Relaxed structures from a DFT study of these cases:
- tricarbonyl(trimethylenemethane)ruthenium adsorbed on a full inhibitor layer of acetic acid (bound by AcOH + OH* → C2H3O2* + H2O; 3.4 per nm²) on amorphous WO3 with 4.1 OH per nm² (a model of tungsten's native oxide)
- the reaction O-H* + Ru(tmm)(CO)3 → O-Ru(CO)3(tmm·H)* (Ru(tmm)(CO)3 = tricarbonyl(trimethylenemethane)ruthenium) at a full inhibitor layer of acetic acid (bound by AcOH + OH* → C2H3O2* + H2O; 3.4 per nm²) on amorphous WO3 with 4.1 OH per nm² (a model of tungsten's native oxide)
- the reaction Ru(tmm)(CO)3 → Ru(tmm)(CO)2* + CO (Ru(tmm)(CO)3 = tricarbonyl(trimethylenemethane)ruthenium) at a full inhibitor layer of acetic acid (bound by AcOH + OH* → C2H3O2* + H2O; 3.4 per nm²) on amorphous WO3 with 4.1 OH per nm² (a model of tungsten's native oxide)
- the reaction [C2H3O2]* + Ru(tmm)(CO)3 → [C2H3O2]Ru(tmm)(CO)2* + CO (Ru(tmm)(CO)3 = tricarbonyl(trimethylenemethane)ruthenium) at a full inhibitor layer of acetic acid (bound by AcOH + OH* → C2H3O2* + H2O; 3.4 per nm²) on amorphous WO3 with 4.1 OH per nm² (a model of tungsten's native oxide)
- tricarbonyl(trimethylenemethane)ruthenium adsorbed on a full inhibitor layer of acetic acid (bound by AcOH + OH* → C2H3O2* + H2O; 3.4 per nm²), less one molecule per cell, on amorphous WO3 with 4.1 OH per nm² (a model of tungsten's native oxide)
- the reaction O-H* + Ru(tmm)(CO)3 → O-Ru(CO)3(tmm·H)* (Ru(tmm)(CO)3 = tricarbonyl(trimethylenemethane)ruthenium) at a full inhibitor layer of acetic acid (bound by AcOH + OH* → C2H3O2* + H2O; 3.4 per nm²), less one molecule per cell, on amorphous WO3 with 4.1 OH per nm² (a model of tungsten's native oxide)
- the reaction Ru(tmm)(CO)3 → Ru(tmm)(CO)2* + CO (Ru(tmm)(CO)3 = tricarbonyl(trimethylenemethane)ruthenium) at a full inhibitor layer of acetic acid (bound by AcOH + OH* → C2H3O2* + H2O; 3.4 per nm²), less one molecule per cell, on amorphous WO3 with 4.1 OH per nm² (a model of tungsten's native oxide)
- the reaction [C2H3O2]* + Ru(tmm)(CO)3 → [C2H3O2]Ru(tmm)(CO)2* + CO (Ru(tmm)(CO)3 = tricarbonyl(trimethylenemethane)ruthenium) at a full inhibitor layer of acetic acid (bound by AcOH + OH* → C2H3O2* + H2O; 3.4 per nm²), less one molecule per cell, on amorphous WO3 with 4.1 OH per nm² (a model of tungsten's native oxide)

They can include metastable forms and reference structures, such as a clean host or a free molecule. Learned potentials proposed many of the starting structures, and made any amorphous part.

A slab (C10H16O80W24), relaxed in r2SCAN+rVV10 with the first 41 atoms held:
130
Lattice="13 0 0 -6.5 11.2583 0 0 0 27.5" pbc="T T F"
O 9.265 6.312 6
O 4.03 7.802 6.834
O 5.083 1.396 6.901
O 6.802 7.093 6.995
W 8.525 6.497 7.505
O 9.619 2.319 7.848
W 5.19 7.299 7.954
O -4.59 11.031 8.09
O 8.461 4.839 8.161
O -3.351 7.589 8.39
W 5.209 1.922 8.495
O -0.436 8.037 8.541
O 4.078 3.421 8.591
O 6.772 2.964 8.651
O 0 2.267 8.779
O 4.562 5.848 8.786
O 1.914 5.646 9.039
W 8.707 3.062 9.056
O 5.324 8.605 9.173
O 6.236 0.538 9.312
O -2.498 9.727 9.434
O 3.776 1.086 9.534
O 7.17 6.813 9.628
W -1.751 8.041 9.59
W 3.143 4.679 9.686
W -3.952 10.958 9.659
O -5.116 9.355 10.006
O -2.032 6.262 10.066
O 8.383 1.628 10.191
O 9.856 3.882 10.182
O 2.038 3.284 10.321
W 0.402 2.379 10.407
O 1.269 0.734 10.642
W 6.707 8.163 10.662
O -0.513 4.042 10.75
W 7.045 0.512 11.014
O 11.819 1.503 11.228
O 2.555 7.682 11.188
O 1.342 10.29 11.179
O 3.686 5.254 11.291
O -0.996 8.367 11.286
O 5.698 9.818 11.314
W -1.935 4.939 11.443
O 5.263 7.298 11.637
O 5.381 0.161 11.746
O -3.486 10.365 11.772
O 9.26 5.768 11.995
O 7.741 7.872 12.211
W 5.11 11.227 12.202
W 3.575 7.041 12.375
O 3.226 1.665 12.544
O 7.231 1.692 12.501
O -1.006 6.107 12.451
O 3.458 10.965 12.677
O 0.59 2.709 12.831
O 10.592 3.74 12.765
W 3.872 0.149 12.934
W -0.702 8.145 13.149
O 1.02 8.663 13.271
W 8.787 6.805 13.374
O -2.685 7.704 13.423
O 2.309 6.007 13.482
O 3.577 8.422 13.595
O -1.326 9.681 13.658
O 6.062 11.23 13.676
O 4.61 5.806 14.027
O 7.255 5.868 14.04
O 5.279 0.953 14.2
W 6.799 1.883 14.336
O 1.4 11.251 14.334
O 2.626 3.419 14.425
O 6.121 3.493 14.361
W 2.335 9.748 14.427
O 8.64 2.854 14.459
W 0.714 3.131 14.521
O 9.67 5.438 14.545
O -3.734 10.91 14.499
W 10.182 3.691 14.685
O -0.856 4.038 14.73
O 10.915 1.794 14.8
O -0.466 7.171 14.832
O 8.269 8.165 14.897
W 3.006 5.156 15.015
W 6.02 5.486 15.35
O 3.886 10.447 15.353
O 0.441 1.674 15.5
W -4.695 9.81 15.596
W 11.715 0.437 15.704
O 1.241 4.682 15.763
O 1.65 9.033 15.806
O 6.622 10.356 16.035
O 4.399 4.576 16.066
C -0.61 7.235 16.133
H -1.407 9.225 16.084
O 7.029 1.617 16.2
H 0.566 5.415 16.215
O 2.812 6.644 16.197
O 5.909 6.969 16.177
O 10.222 3.802 16.561
O 7.015 4.549 16.674
C -1.364 8.351 16.725
O -0.155 6.329 16.842
H -2.371 7.974 16.915
C 6.795 0.637 17.13
O -3.886 9.718 17.08
O 5.731 0.089 17.185
O 11.4 0.858 17.317
H 8.807 0.04 17.418
O -3.23 5.817 17.417
H 4.038 8.505 17.428
C -2.724 4.742 17.566
C 2.919 6.688 17.563
H -0.94 8.623 17.688
C 7.971 0.41 18.015
C 7.07 4.354 18.024
H 2.398 8.675 18.042
C 3.287 8.043 18.069
O 2.734 5.71 18.233
H 8.287 1.363 18.442
O 7.92 3.647 18.492
H -0.936 4.099 18.473
H 5.028 4.732 18.503
H 6.068 6.144 18.573
C -1.985 4.236 18.75
C 6.02 5.077 18.8
H 1.221 10.953 18.794
H 10.619 3.263 19.035
H 3.641 7.956 19.093
H -2.058 4.947 19.568
H 6.174 4.907 19.861

A slab (C17H22O83RuW24), relaxed in r2SCAN+rVV10 with the first 41 atoms held:
147
Lattice="13 0 0 -6.5 11.2583 0 0 0 30" pbc="T T F"
O 9.265 6.312 6
O 4.03 7.802 6.834
O 5.083 1.396 6.901
O 6.802 7.093 6.995
W 8.525 6.497 7.505
O 9.619 2.319 7.848
W 5.19 7.299 7.954
O -4.59 11.031 8.09
O 8.461 4.839 8.161
O -3.351 7.589 8.39
W 5.209 1.922 8.495
O -0.436 8.037 8.541
O 4.078 3.421 8.591
O 6.772 2.964 8.651
O 0 2.267 8.779
O 4.562 5.848 8.786
O 1.914 5.646 9.039
W 8.707 3.062 9.056
O 5.324 8.605 9.173
O 6.236 0.538 9.312
O -2.498 9.727 9.434
O 3.776 1.086 9.534
O 7.17 6.813 9.628
W -1.751 8.041 9.59
W 3.143 4.679 9.686
W -3.952 10.958 9.659
O -5.116 9.355 10.006
O -2.032 6.262 10.066
O 8.383 1.628 10.191
O 9.856 3.882 10.182
O 2.038 3.284 10.321
W 0.402 2.379 10.408
O 1.269 0.734 10.642
W 6.707 8.163 10.662
O -0.513 4.042 10.75
W 7.045 0.512 11.014
O 11.819 1.503 11.228
O 2.555 7.682 11.188
O 1.342 10.29 11.179
O 3.686 5.254 11.291
O -0.996 8.367 11.286
O 5.695 9.817 11.305
W -1.936 4.936 11.443
O 5.266 7.297 11.636
O 5.379 0.16 11.746
O -3.486 10.356 11.777
O 9.257 5.77 12
O 7.74 7.881 12.22
W 5.105 11.224 12.193
O -1.007 6.106 12.449
W 3.576 7.042 12.375
O 7.229 1.696 12.498
O 3.214 1.648 12.562
O 3.454 10.965 12.666
O 0.592 2.707 12.818
O 10.592 3.739 12.763
W 3.876 0.135 12.941
W -0.699 8.138 13.147
O 1.023 8.658 13.264
W 8.785 6.808 13.374
O -2.684 7.705 13.427
O 2.302 6.017 13.479
O 3.581 8.423 13.593
O -1.318 9.676 13.661
O 6.059 11.226 13.667
O 4.606 5.81 14.022
O 7.257 5.875 14.046
O 5.279 0.958 14.197
W 6.798 1.887 14.335
O 1.4 11.251 14.324
O 2.626 3.432 14.407
O 6.117 3.496 14.376
W 2.324 9.744 14.422
O 8.636 2.86 14.458
W 0.717 3.124 14.511
O -3.711 10.882 14.522
O 9.677 5.438 14.552
W 10.18 3.693 14.687
O -0.853 4.029 14.723
O 10.906 1.788 14.789
O -0.446 7.153 14.819
O -4.705 8.154 14.936
W 3 5.164 15.009
O 3.886 10.439 15.343
W 6.017 5.498 15.357
O 0.441 1.663 15.482
W -4.68 9.8 15.622
W 11.711 0.43 15.675
O 1.245 4.662 15.773
O 1.642 9.036 15.804
O 6.632 10.337 15.998
O 4.393 4.596 16.068
C -0.669 7.18 16.112
H -1.535 9.134 16.052
O 7.034 1.593 16.198
H 0.566 5.382 16.216
O 2.788 6.645 16.195
O 5.901 6.99 16.167
O 10.229 3.778 16.561
O 7.003 4.568 16.68
C -1.522 8.241 16.668
O -0.202 6.291 16.832
H -2.523 7.809 16.751
O 3.201 1.806 16.945
O -0.677 11.133 16.954
C 6.816 0.54 17.051
O -3.935 9.736 17.171
O 11.427 0.833 17.301
O -3.275 5.774 17.424
H 3.98 8.528 17.417
H 8.842 0.169 17.542
C 4.015 2.151 17.646
C 10.253 4.711 17.58
C 2.914 6.681 17.561
H -1.2 8.496 17.675
C 7.096 4.407 18.041
C 7.902 0.39 18.055
C 3.262 8.039 18.074
H 2.356 8.646 18.085
O 2.757 5.693 18.224
H 0.859 0.738 18.391
O 7.883 3.623 18.49
H -0.972 4.066 18.505
H 6.243 9.757 18.465
H 8.045 1.341 18.57
H 5.139 5.035 18.59
H 6.343 6.322 18.56
C -2.023 4.207 18.771
C 6.177 5.276 18.83
H 1.153 10.859 18.758
H 10.575 3.232 19.047
H 3.65 7.948 19.086
C 1.315 0.502 19.347
Ru -4.023 9.825 19.321
C 6.734 9.585 19.417
H -2.111 4.917 19.587
C -2.303 10.519 19.683
C -3.586 8.056 19.81
H 1.82 1.317 19.851
H 6.362 5.122 19.889
H 6.405 8.722 19.983
O -1.299 10.952 20.04
C -5.72 10.695 20.123
O -3.384 7.024 20.278
C -4.88 10.315 21.235
H -5.17 9.456 21.831
H -4.353 11.093 21.773

A slab (C16H22O82RuW24), relaxed in r2SCAN+rVV10 with the first 41 atoms held:
145
Lattice="13 0 0 -6.5 11.2583 0 0 0 30" pbc="T T F"
O 9.265 6.312 6
O 4.03 7.802 6.834
O 5.083 1.396 6.901
O 6.802 7.093 6.995
W 8.525 6.497 7.505
O 9.619 2.319 7.848
W 5.19 7.299 7.954
O -4.59 11.031 8.09
O 8.461 4.839 8.161
O -3.351 7.589 8.39
W 5.209 1.922 8.495
O -0.436 8.037 8.541
O 4.078 3.421 8.591
O 6.772 2.964 8.651
O 0 2.267 8.779
O 4.562 5.848 8.786
O 1.914 5.646 9.039
W 8.707 3.062 9.056
O 5.324 8.605 9.173
O 6.236 0.538 9.312
O -2.498 9.727 9.434
O 3.776 1.086 9.534
O 7.17 6.813 9.628
W -1.751 8.041 9.59
W 3.143 4.679 9.686
W -3.952 10.958 9.659
O -5.116 9.355 10.006
O -2.032 6.262 10.066
O 8.383 1.628 10.191
O 9.856 3.882 10.182
O 2.038 3.284 10.321
W 0.402 2.379 10.408
O 1.269 0.734 10.642
W 6.707 8.163 10.662
O -0.513 4.042 10.75
W 7.045 0.512 11.014
O 11.819 1.503 11.228
O 2.555 7.682 11.188
O 1.342 10.29 11.179
O 3.686 5.254 11.291
O -0.996 8.367 11.286
O 5.698 9.817 11.315
W -1.936 4.938 11.445
O 5.262 7.298 11.636
O 5.376 0.168 11.747
O -3.487 10.358 11.782
O 9.259 5.762 11.985
O 7.74 7.876 12.21
W 5.105 11.227 12.196
W 3.575 7.041 12.376
O 7.235 1.694 12.496
O -1.006 6.107 12.454
O 3.206 1.643 12.588
O 3.453 10.968 12.671
O 0.591 2.72 12.844
O 10.601 3.74 12.77
W 3.879 0.13 12.949
W -0.703 8.139 13.15
O 1.021 8.651 13.277
W 8.786 6.801 13.362
O -2.693 7.715 13.403
O 2.306 6.01 13.487
O 3.58 8.423 13.593
O -1.315 9.682 13.658
O 6.055 11.248 13.671
O 4.606 5.807 14.017
O 7.25 5.867 14.016
O 5.287 0.957 14.202
W 6.8 1.895 14.334
O 1.402 11.25 14.329
O 2.63 3.425 14.446
O 6.118 3.503 14.355
W 2.332 9.747 14.425
O 8.64 2.862 14.462
W 0.718 3.136 14.534
O 9.671 5.444 14.535
O -3.693 10.859 14.542
W 10.182 3.701 14.693
O -0.857 4.036 14.746
O 10.905 1.799 14.826
O -0.499 7.186 14.845
O 8.277 8.135 14.908
W 3.014 5.166 15.02
W 6.026 5.502 15.344
O 3.893 10.441 15.342
O 0.445 1.671 15.506
W -4.679 9.767 15.62
W 11.718 0.432 15.689
O 1.243 4.693 15.772
O 1.653 9.039 15.811
O 6.644 10.337 15.991
O 4.413 4.597 16.071
O 5.91 7.002 16.139
H -1.42 9.254 16.074
O 7.027 1.622 16.195
H 0.576 5.42 16.215
O 2.818 6.655 16.198
C -0.584 7.275 16.152
O 10.217 3.828 16.566
O 7.041 4.595 16.663
C -1.252 8.436 16.767
O -0.137 6.363 16.855
O 5.576 0.199 17.121
C 6.677 0.673 17.122
H -2.199 8.077 17.177
O -3.945 9.644 17.171
O 11.44 0.811 17.321
O -3.188 5.88 17.352
H 4.03 8.548 17.393
H 8.655 0.025 17.511
C -2.708 4.799 17.545
C 2.957 6.705 17.563
H -0.656 8.793 17.605
C 7.158 4.472 18.027
C 7.788 0.385 18.07
C 3.315 8.066 18.06
H 2.412 8.678 18.076
O 2.805 5.725 18.237
H 1.084 0.779 18.374
H 6.211 9.945 18.445
H 8.09 1.318 18.549
O 7.92 3.667 18.482
H -0.932 4.195 18.488
H 6.484 6.429 18.505
H 5.239 5.186 18.604
C -1.987 4.314 18.747
C 6.291 5.398 18.81
H 0.973 10.913 18.81
H 10.629 3.334 19.029
H 3.712 7.982 19.069
C 1.501 0.499 19.336
Ru -4.066 9.698 19.322
C 6.679 9.717 19.396
H -2.091 5.029 19.557
C -2.276 10.153 19.719
H 2.093 1.251 19.84
C -3.875 7.883 19.791
H 6.501 5.272 19.868
H 6.251 8.898 19.961
O -1.226 10.419 20.107
C -5.659 10.76 20.107
O -3.842 6.824 20.242
C -4.88 10.284 21.227
H -5.274 9.467 21.82
H -4.268 10.996 21.769

A slab (C10H16O80W24), relaxed in r2SCAN+rVV10 with the first 41 atoms held:
130
Lattice="13 0 0 -6.5 11.2583 0 0 0 27.5" pbc="T T F"
O 9.265 6.312 6
O 4.03 7.802 6.834
O 5.083 1.396 6.901
O 6.802 7.093 6.995
W 8.525 6.497 7.505
O 9.619 2.319 7.848
W 5.19 7.299 7.954
O -4.59 11.031 8.09
O 8.461 4.839 8.161
O -3.351 7.589 8.39
W 5.209 1.922 8.495
O -0.436 8.037 8.541
O 4.078 3.421 8.591
O 6.772 2.964 8.651
O 0 2.267 8.779
O 4.562 5.848 8.786
O 1.914 5.646 9.039
W 8.707 3.062 9.056
O 5.324 8.605 9.173
O 6.236 0.538 9.312
O -2.498 9.727 9.434
O 3.776 1.086 9.534
O 7.17 6.813 9.628
W -1.751 8.041 9.59
W 3.143 4.679 9.686
W -3.952 10.958 9.659
O -5.116 9.355 10.006
O -2.032 6.262 10.066
O 8.383 1.628 10.191
O 9.856 3.882 10.182
O 2.038 3.284 10.321
W 0.402 2.379 10.407
O 1.269 0.734 10.642
W 6.707 8.163 10.662
O -0.513 4.042 10.75
W 7.045 0.512 11.014
O 11.819 1.503 11.228
O 2.555 7.682 11.188
O 1.342 10.29 11.179
O 3.686 5.254 11.291
O -0.996 8.367 11.286
O 5.698 9.818 11.314
W -1.935 4.939 11.443
O 5.263 7.298 11.638
O 5.381 0.16 11.746
O -3.486 10.365 11.772
O 9.259 5.769 11.995
O 7.741 7.872 12.211
W 5.11 11.227 12.202
W 3.575 7.041 12.375
O 3.226 1.665 12.543
O 7.231 1.692 12.501
O -1.006 6.106 12.451
O 3.458 10.965 12.677
O 0.59 2.71 12.831
O 10.591 3.74 12.765
W 3.872 0.149 12.934
W -0.702 8.145 13.149
O 1.019 8.662 13.271
W 8.787 6.804 13.374
O -2.685 7.704 13.424
O 2.309 6.007 13.482
O 3.577 8.421 13.595
O -1.327 9.68 13.658
O 6.063 11.229 13.676
O 4.61 5.807 14.028
O 7.255 5.869 14.04
O 5.279 0.953 14.2
W 6.799 1.883 14.336
O 1.399 11.251 14.334
O 2.627 3.419 14.424
O 6.122 3.493 14.361
W 2.335 9.748 14.427
O 8.64 2.852 14.458
W 0.714 3.132 14.521
O 9.67 5.437 14.545
O -3.734 10.91 14.498
W 10.182 3.69 14.684
O -0.857 4.038 14.731
O 10.915 1.793 14.798
O -0.465 7.17 14.832
O 8.268 8.166 14.896
W 3.007 5.155 15.015
W 6.021 5.486 15.351
O 3.886 10.447 15.353
O 0.442 1.674 15.5
W -4.695 9.81 15.596
W 11.716 0.437 15.703
O 1.241 4.683 15.762
O 1.651 9.032 15.807
O 6.623 10.357 16.037
O 4.4 4.574 16.065
C -0.607 7.235 16.132
H -1.402 9.226 16.087
O 7.028 1.617 16.201
H 0.565 5.418 16.215
O 2.812 6.642 16.199
O 5.908 6.968 16.179
O 10.221 3.799 16.56
O 7.016 4.548 16.673
C -1.362 8.35 16.725
O -0.152 6.329 16.843
H -2.371 7.973 16.91
C 6.795 0.636 17.129
O -3.885 9.718 17.08
O 5.731 0.088 17.184
O 11.4 0.86 17.316
H 8.808 0.043 17.417
O -3.22 5.815 17.422
H 4.025 8.508 17.435
C -2.711 4.74 17.564
C 2.918 6.684 17.564
H -0.942 8.618 17.691
C 7.971 0.409 18.015
C 7.073 4.351 18.023
H 2.384 8.665 18.049
C 3.278 8.04 18.074
O 2.737 5.704 18.232
H 8.284 1.361 18.445
H -0.929 4.028 18.436
O 7.925 3.647 18.49
H 5.029 4.726 18.496
H 6.069 6.136 18.581
C -1.958 4.234 18.739
C 6.02 5.067 18.8
H 1.222 10.949 18.791
H 10.601 3.292 19.064
H 3.632 7.952 19.098
H -1.97 4.97 19.536
H 6.17 4.889 19.861

A slab (C17H22O83RuW24), relaxed in r2SCAN+rVV10 with the first 41 atoms held:
147
Lattice="13 0 0 -6.5 11.2583 0 0 0 30" pbc="T T F"
O 9.265 6.312 6
O 4.03 7.802 6.834
O 5.083 1.396 6.901
O 6.802 7.093 6.995
W 8.525 6.497 7.505
O 9.619 2.319 7.848
W 5.19 7.299 7.954
O -4.59 11.031 8.09
O 8.461 4.839 8.161
O -3.351 7.589 8.39
W 5.209 1.922 8.495
O -0.436 8.037 8.541
O 4.078 3.421 8.591
O 6.772 2.964 8.651
O 0 2.267 8.779
O 4.562 5.848 8.786
O 1.914 5.646 9.039
W 8.707 3.062 9.056
O 5.324 8.605 9.173
O 6.236 0.538 9.312
O -2.498 9.727 9.434
O 3.776 1.086 9.534
O 7.17 6.813 9.628
W -1.751 8.041 9.59
W 3.143 4.679 9.686
W -3.952 10.958 9.659
O -5.116 9.355 10.006
O -2.032 6.262 10.066
O 8.383 1.628 10.191
O 9.856 3.882 10.182
O 2.038 3.284 10.321
W 0.402 2.379 10.408
O 1.269 0.734 10.642
W 6.707 8.163 10.662
O -0.513 4.042 10.75
W 7.045 0.512 11.014
O 11.819 1.503 11.228
O 2.555 7.682 11.188
O 1.342 10.29 11.179
O 3.686 5.254 11.291
O -0.996 8.367 11.286
O 5.671 9.822 11.297
W -1.933 4.947 11.439
O 5.266 7.299 11.634
O 5.373 0.186 11.731
O -3.483 10.356 11.746
O 9.263 5.755 11.972
O 7.753 7.877 12.196
W 5.104 11.227 12.199
W 3.578 7.04 12.374
O -1.003 6.097 12.46
O 3.195 1.648 12.565
O 7.261 1.63 12.562
O 3.452 10.983 12.707
O 0.605 2.731 12.775
O 10.564 3.722 12.759
W 3.866 0.133 12.919
W -0.697 8.158 13.162
O 1.019 8.695 13.309
W 8.781 6.784 13.356
O -2.694 7.696 13.407
O 2.296 6.053 13.5
O 3.601 8.441 13.577
O -1.333 9.697 13.636
O 6.098 11.207 13.645
O 4.605 5.791 13.97
O 7.21 5.87 13.951
O 5.265 0.929 14.197
W 6.796 1.827 14.385
O 2.638 3.459 14.37
O 6.169 3.458 14.355
W 2.402 9.758 14.449
W 0.734 3.156 14.464
O 9.625 5.398 14.526
O -3.697 10.808 14.464
O 1.424 11.257 14.477
O 8.655 2.778 14.573
W 10.191 3.662 14.66
O -0.842 4.046 14.685
O 10.954 1.776 14.778
O -0.539 7.264 14.878
O 8.247 8.103 14.889
W 3.043 5.169 14.999
W 6.038 5.478 15.324
O 3.966 10.444 15.348
O 0.471 1.683 15.412
W -4.639 9.739 15.594
W 11.809 0.438 15.669
O 1.254 4.695 15.733
O 1.8 8.974 15.827
O 4.459 4.55 16.026
O 6.706 10.346 16.024
O 5.879 6.979 16.104
H -1.092 9.474 16.103
H 0.646 5.427 16.178
O 2.873 6.591 16.237
C -0.437 7.419 16.188
O 6.786 1.655 16.314
O 10.335 3.788 16.541
O 2.978 1.493 16.554
O 7.201 4.68 16.579
H 9.261 1.526 16.805
C -0.951 8.661 16.813
O 0.026 6.509 16.866
O -3.806 9.57 17.064
H 2.381 11.108 17.238
O 11.577 0.87 17.293
H -1.909 8.417 17.275
O -2.724 5.85 17.384
C 8.724 0.897 17.504
C 7.276 1.203 17.458
C 3.665 1.526 17.487
C -2.304 4.73 17.473
C 2.845 6.579 17.622
H 4.125 8.295 17.605
H -0.272 8.967 17.606
H 8.038 6.871 17.85
C 7.639 4.784 17.883
H -0.501 3.793 18.066
O 2.468 5.617 18.219
C 3.324 7.866 18.206
H 2.49 8.57 18.208
O 6.574 1.036 18.443
O 8.072 3.8 18.412
H 9.094 1.059 18.512
C -1.418 4.173 18.525
C 7.536 6.142 18.485
H 6.488 6.426 18.57
H -1.915 3.32 18.991
Ru 4.588 1.574 19.101
C 4.857 3.434 19.133
O 4.97 4.578 19.233
H 3.644 7.688 19.23
H -1.175 4.938 19.256
H -3.29 10.325 19.369
H 7.993 6.122 19.469
C -2.429 10.772 19.849
H 1.957 1.121 19.909
H -1.555 10.139 19.958
C 2.849 1.513 20.383
C 3.88 0.581 20.774
O 8.537 2.116 21.01
H 2.702 2.402 20.984
C 5.057 1.201 21.28
C 7.912 3.023 21.254
H 5.951 0.601 21.409
H 4.963 2.074 21.913

A slab (C16H22O82RuW24), relaxed in r2SCAN+rVV10 with the first 41 atoms held:
145
Lattice="13 0 0 -6.5 11.2583 0 0 0 30" pbc="T T F"
O 9.265 6.312 6
O 4.03 7.802 6.834
O 5.083 1.396 6.901
O 6.802 7.093 6.995
W 8.525 6.497 7.505
O 9.619 2.319 7.848
W 5.19 7.299 7.954
O -4.59 11.031 8.09
O 8.461 4.839 8.161
O -3.351 7.589 8.39
W 5.209 1.922 8.495
O -0.436 8.037 8.541
O 4.078 3.421 8.591
O 6.772 2.964 8.651
O 0 2.267 8.779
O 4.562 5.848 8.786
O 1.914 5.646 9.039
W 8.707 3.062 9.056
O 5.324 8.605 9.173
O 6.236 0.538 9.312
O -2.498 9.727 9.434
O 3.776 1.086 9.534
O 7.17 6.813 9.628
W -1.751 8.041 9.59
W 3.143 4.679 9.686
W -3.952 10.958 9.659
O -5.116 9.355 10.006
O -2.032 6.262 10.066
O 8.383 1.628 10.191
O 9.856 3.882 10.182
O 2.038 3.284 10.321
W 0.402 2.379 10.408
O 1.269 0.734 10.642
W 6.707 8.163 10.662
O -0.513 4.042 10.75
W 7.045 0.512 11.014
O 11.819 1.503 11.228
O 2.555 7.682 11.188
O 1.342 10.29 11.179
O 3.686 5.254 11.291
O -0.996 8.367 11.286
O 5.67 9.822 11.296
W -1.933 4.947 11.44
O 5.266 7.299 11.633
O 5.373 0.186 11.731
O -3.484 10.355 11.748
O 9.263 5.753 11.974
O 7.752 7.876 12.197
W 5.104 11.226 12.198
W 3.578 7.04 12.374
O -1.003 6.098 12.461
O 3.195 1.648 12.563
O 7.261 1.63 12.561
O 3.452 10.984 12.706
O 0.605 2.734 12.774
O 10.567 3.722 12.759
W 3.866 0.133 12.919
W -0.698 8.158 13.162
O 1.018 8.694 13.31
W 8.78 6.783 13.358
O -2.695 7.696 13.407
O 2.299 6.052 13.499
O 3.601 8.442 13.576
O -1.334 9.697 13.636
O 6.098 11.206 13.645
O 4.609 5.792 13.976
O 7.212 5.872 13.959
O 5.265 0.93 14.197
W 6.797 1.827 14.384
O 2.641 3.46 14.368
O 6.172 3.459 14.355
W 2.402 9.758 14.449
W 0.735 3.158 14.463
O 9.628 5.398 14.527
O -3.696 10.811 14.467
O 1.423 11.255 14.475
O 8.657 2.779 14.569
W 10.191 3.662 14.66
O -0.842 4.045 14.687
O 10.954 1.775 14.775
O -0.541 7.265 14.878
O 8.25 8.104 14.891
W 3.05 5.168 14.998
W 6.044 5.471 15.336
O 3.965 10.444 15.347
O 0.47 1.685 15.409
W -4.637 9.74 15.596
W 11.809 0.438 15.666
O 1.257 4.697 15.73
O 1.801 8.973 15.828
O 4.463 4.544 16.028
O 6.706 10.346 16.023
O 5.88 6.972 16.117
H -1.09 9.478 16.104
H 0.651 5.429 16.175
O 2.879 6.588 16.238
C -0.434 7.422 16.187
O 6.794 1.657 16.309
O 2.96 1.516 16.548
O 10.332 3.783 16.542
O 7.212 4.678 16.586
H 9.267 1.545 16.826
C -0.949 8.664 16.812
O 0.035 6.515 16.864
O -3.806 9.573 17.067
H 2.391 11.122 17.24
O 11.577 0.87 17.291
H -1.907 8.418 17.273
O -2.7 5.84 17.397
C 8.726 0.908 17.514
C 7.276 1.208 17.457
C 3.651 1.546 17.479
C -2.275 4.72 17.467
C 2.841 6.577 17.621
H 4.135 8.28 17.617
H -0.271 8.968 17.607
H 8.049 6.886 17.796
C 7.655 4.795 17.894
H -0.457 3.772 17.993
O 2.452 5.618 18.217
C 3.322 7.861 18.208
H 2.495 8.573 18.195
O 6.566 1.044 18.436
O 8.063 3.813 18.443
H 9.086 1.064 18.527
C -1.353 4.159 18.486
C 7.578 6.169 18.466
H 6.533 6.45 18.59
H -1.838 3.312 18.973
Ru 4.582 1.607 19.086
C 4.854 3.464 19.093
O 4.985 4.608 19.178
H -1.076 4.925 19.204
H 3.626 7.684 19.237
H 8.077 6.172 19.431
H -3.272 10.355 19.421
H 1.971 1.143 19.947
C -2.406 10.813 19.877
H -1.523 10.19 19.974
C 2.867 1.552 20.401
C 3.915 0.636 20.79
H 2.718 2.447 20.993
C 5.094 1.278 21.26
H 6.002 0.697 21.38
H 5 2.162 21.878
